Computed properties of Cs3PoF (Pm-3m)

This crystal was modelled from Rb3PoF (Pm-3m; itself a constructed crystal) by replacing Rb by Cs.

How was it computed?
The geometry is from r2SCAN (VASP, 520 eV cutoff) under symmetry constraints. Values from PBEsol (VASP) and the machine-learned potential PET-MAD-S 1.6 follow a separate relaxation.

Computing times, on virtual CPUs of a shared Intel Xeon server
Method | k-points | One run
r2SCAN (VASP) | 5×5×5 | 4 min on 1 CPU
PBEsol (VASP) | 5×5×5 | 64 s on 1 CPU
HSE06 (VASP) | 3×3×3 | 1.8 min on 4 CPUs
PET-MAD-S 1.6 | n/a | under 1 s on 1 CPU
One run is the wall time to compute the 5-atom cell from scratch, at fixed geometry with those k-points, plus any analysis of its bands, orbitals and charges, which differs between methods. Semilocal runs correct the energies, forces and stresses of HSE06 (VASP) for a coarse k-mesh, and a single run's time leaves them out.

Spin-orbit coupling splits the 6p bands of Po by 2 eV or more, so the gaps, masses and densities of states of a method without it are rough.

Where are the atoms?
data_Cs3PoF
_symmetry_space_group_name_H-M 'Pm-3m'
_symmetry_Int_Tables_number 221
_cell_length_a 5.907
_cell_length_b 5.907
_cell_length_c 5.907
_cell_angle_alpha 90
_cell_angle_beta 90
_cell_angle_gamma 90
loop_
_atom_site_label
_atom_site_fract_x
_atom_site_fract_y
_atom_site_fract_z
F1 0.5 0.5 0.5
Cs1 0 0.5 0.5
Po1 0 0 0

What is known of its stability?
At 0 K, PBEsol finds no imaginary vibration at the zone centre.

What does the calculation predict?
Band gap (eV): r2SCAN gives 2.30, PBEsol gives 1.75
Formation energy (eV/atom): r2SCAN gives −1.872, PBEsol gives −1.654, PET-MAD-S 1.6 gives −1.869
Volume per atom (Å³): r2SCAN gives 41.21, PBEsol gives 39.33, PET-MAD-S 1.6 gives 40.16
Bulk modulus (GPa): r2SCAN gives 17, PBEsol gives 17, PET-MAD-S 1.6 gives 16

In r2SCAN the gap is direct; the valence edge is mainly Po p; the conduction edge is mainly Cs s and Po s. Local-orbital LDA in the program SIESTA disagrees on the volume per atom, giving 35.77 Å³.